Relaxed crystal structures

SrYAgS3 (C2/m), relaxed in r2SCAN:
{"group": "C2/m", "cell": {"a": 17.328, "b": 3.971, "c": 8.362, "beta": 103.61}, "sites": [["Ag", "4i", 0.021, 0, 0.7118], ["Sr", "4i", 0.3669, 0, 0.9295], ["Y", "4i", 0.3354, 0, 0.4135], ["S", "2a", 0, 0, 0], ["S", "2d", 0, 0.5, 0.5], ["S", "4i", 0.1723, 0, 0.3615], ["S", "4i", 0.1802, 0, 0.8191]]}

BaYAgO3 (C2/m), relaxed in r2SCAN:
{"group": "C2/m", "cell": {"a": 14.87, "b": 3.479, "c": 7.633, "beta": 104.15}, "sites": [["Ag", "4i", 0.0025, 0, 0.7106], ["Ba", "4i", 0.3624, 0, 0.9323], ["Y", "4i", 0.3363, 0, 0.4205], ["O", "2a", 0, 0, 0], ["O", "2d", 0, 0.5, 0.5], ["O", "4i", 0.1781, 0, 0.3828], ["O", "4i", 0.1787, 0, 0.7846]]}

BaAcAgO3 (Imm2), relaxed in r2SCAN:
{"group": "Imm2", "cell": {"a": 4.109, "b": 4.405, "c": 13.395}, "sites": [["Ag", "2a", 0, 0, 0], ["Ba", "2a", 0, 0, 0.3364], ["Ac", "2a", 0, 0, 0.6477], ["O", "2b", 0, 0.5, 0.0022], ["O", "2b", 0, 0.5, 0.2485], ["O", "2b", 0, 0.5, 0.7129]]}

BaAcAgO3 (Imm2), relaxed in r2SCAN:
{"group": "Imm2", "cell": {"a": 3.598, "b": 4.016, "c": 15.063}, "sites": [["Ag", "2a", 0, 0, 0], ["Ba", "2a", 0, 0, 0.3576], ["Ac", "2a", 0, 0, 0.6586], ["O", "2b", 0, 0.5, 0.0291], ["O", "2a", 0, 0, 0.1851], ["O", "2a", 0, 0, 0.8177]]}

BaAcAgO3 (Pmmn), relaxed in r2SCAN:
{"group": "Pmmn", "origin": 2, "cell": {"a": 3.896, "b": 4.247, "c": 14.056}, "sites": [["Ac", "2a", 0.25, 0.25, 0.0968], ["Ba", "2a", 0.25, 0.25, 0.4014], ["Ag", "2a", 0.25, 0.25, 0.7436], ["O", "2b", 0.25, 0.75, 0.0163], ["O", "2b", 0.25, 0.75, 0.7793], ["O", "2a", 0.25, 0.25, 0.5793]]}

CaYAgS3 (R3m), relaxed in r2SCAN:
{"group": "R3m", "cell": {"a": 4.045, "c": 29.64}, "sites": [["Ca", "3a", 0, 0, 0.1591], ["Y", "3a", 0, 0, 0.375], ["Ag", "3a", 0, 0, 0.9129], ["S", "3a", 0, 0, -0.0025], ["S", "3a", 0, 0, 0.7636], ["S", "3a", 0, 0, 0.5404]]}

CaYAgS3 (P-3m1), relaxed in r2SCAN:
{"group": "P-3m1", "cell": {"a": 4.054, "c": 19.909}, "sites": [["Y", "1a", 0, 0, 0], ["Y", "1b", 0, 0, 0.5], ["Ca", "2d", "1/3", "2/3", 0.8232], ["Ag", "2d", "1/3", "2/3", 0.3065], ["S", "2d", "1/3", "2/3", 0.0748], ["S", "2c", 0, 0, 0.2407], ["S", "2d", "1/3", "2/3", 0.4283]]}

CaYAgS3 (R3m), relaxed in r2SCAN:
{"group": "R3m", "cell": {"a": 4.047, "c": 59.279}, "sites": [["Y", "3a", 0, 0, 0.6887], ["Y", "3a", 0, 0, 0.5776], ["Ca", "3a", 0, 0, 0.0808], ["Ca", "3a", 0, 0, 0.4697], ["Ag", "3a", 0, 0, 0.8465], ["Ag", "3a", 0, 0, 0.9577], ["S", "3a", 0, 0, 0], ["S", "3a", 0, 0, 0.383], ["S", "3a", 0, 0, 0.7718], ["S", "3a", 0, 0, 0.1603], ["S", "3a", 0, 0, 0.8887], ["S", "3a", 0, 0, 0.2715]]}

YAgMgS3 (P3m1), relaxed in PBEsol:
{"group": "P3m1", "cell": {"a": 4.012, "c": 19.257}, "sites": [["Y", "1b", "1/3", "2/3", 0.0718], ["Y", "1b", "1/3", "2/3", 0.4048], ["Ag", "1a", 0, 0, 0.2073], ["Ag", "1a", 0, 0, 0.5411], ["Mg", "1c", "2/3", "1/3", 0.704], ["Mg", "1a", 0, 0, 0.8694], ["S", "1a", 0, 0, -0.0004], ["S", "1c", "2/3", "1/3", 0.1499], ["S", "1a", 0, 0, 0.3332], ["S", "1c", "2/3", "1/3", 0.483], ["S", "1a", 0, 0, 0.6677], ["S", "1c", "2/3", "1/3", 0.8332]]}

BaAcAgO3 (R3m), relaxed in r2SCAN:
{"group": "R3m", "cell": {"a": 3.996, "c": 56.014}, "sites": [["Ac", "3a", 0, 0, 0.3532], ["Ac", "3a", 0, 0, 0.577], ["Ba", "3a", 0, 0, 0.0793], ["Ba", "3a", 0, 0, 0.8033], ["Ag", "3a", 0, 0, 0.1895], ["Ag", "3a", 0, 0, 0.9659], ["O", "3a", 0, 0, 0.0025], ["O", "3a", 0, 0, 0.7087], ["O", "3a", 0, 0, 0.4325], ["O", "3a", 0, 0, 0.1535], ["O", "3a", 0, 0, 0.2261], ["O", "3a", 0, 0, 0.9299]]}

CaLuAgS3 (C2/m), relaxed in PBEsol:
{"group": "C2/m", "cell": {"a": 16.799, "b": 3.786, "c": 8.009, "beta": 103.44}, "sites": [["Ag", "4i", 0.0307, 0, 0.7164], ["Ca", "4i", 0.369, 0, 0.9262], ["Lu", "4i", 0.3345, 0, 0.4097], ["S", "2a", 0, 0, 0], ["S", "2d", 0, 0.5, 0.5], ["S", "4i", 0.1717, 0, 0.3575], ["S", "4i", 0.1855, 0, 0.8321]]}

SrAgScS3 (Cmcm), relaxed in PBEsol:
{"group": "Cmcm", "cell": {"a": 3.886, "b": 12.948, "c": 9.822}, "sites": [["Sr", "4c", 0, 0.7506, 0.25], ["Sc", "4a", 0, 0, 0], ["Ag", "4c", 0, 0.4678, 0.25], ["S", "4c", 0, 0.0838, 0.25], ["S", "8f", 0, 0.3644, 0.0441]]}

LuAgMgS3 (R3m), relaxed in PBEsol:
{"group": "R3m", "cell": {"a": 3.824, "c": 57.802}, "sites": [["Lu", "3a", 0, 0, 0.6902], ["Lu", "3a", 0, 0, 0.5755], ["Mg", "3a", 0, 0, 0.0808], ["Mg", "3a", 0, 0, 0.4652], ["Ag", "3a", 0, 0, 0.8435], ["Ag", "3a", 0, 0, 0.9581], ["S", "3a", 0, 0, 0], ["S", "3a", 0, 0, 0.3846], ["S", "3a", 0, 0, 0.7685], ["S", "3a", 0, 0, 0.1527], ["S", "3a", 0, 0, 0.8852], ["S", "3a", 0, 0, 0.2693]]}

LuAgMgS3 (P3m1), relaxed in r2SCAN:
{"group": "P3m1", "cell": {"a": 3.852, "c": 29.455}, "sites": [["Lu", "1b", "1/3", "2/3", 0.0465], ["Lu", "1b", "1/3", "2/3", 0.5837], ["Lu", "1b", "1/3", "2/3", 0.8152], ["Mg", "1a", 0, 0, 0.1606], ["Mg", "1c", "2/3", "1/3", 0.2619], ["Mg", "1b", "1/3", "2/3", 0.3632], ["Ag", "1a", 0, 0, 0.4538], ["Ag", "1a", 0, 0, 0.685], ["Ag", "1a", 0, 0, 0.9165], ["S", "1a", 0, 0, 0], ["S", "1c", "2/3", "1/3", 0.1011], ["S", "1b", "1/3", "2/3", 0.2012], ["S", "1a", 0, 0, 0.3024], ["S", "1c", "2/3", "1/3", 0.403], ["S", "1a", 0, 0, 0.537], ["S", "1c", "2/3", "1/3", 0.6374], ["S", "1a", 0, 0, 0.7685], ["S", "1c", "2/3", "1/3", 0.8689]]}
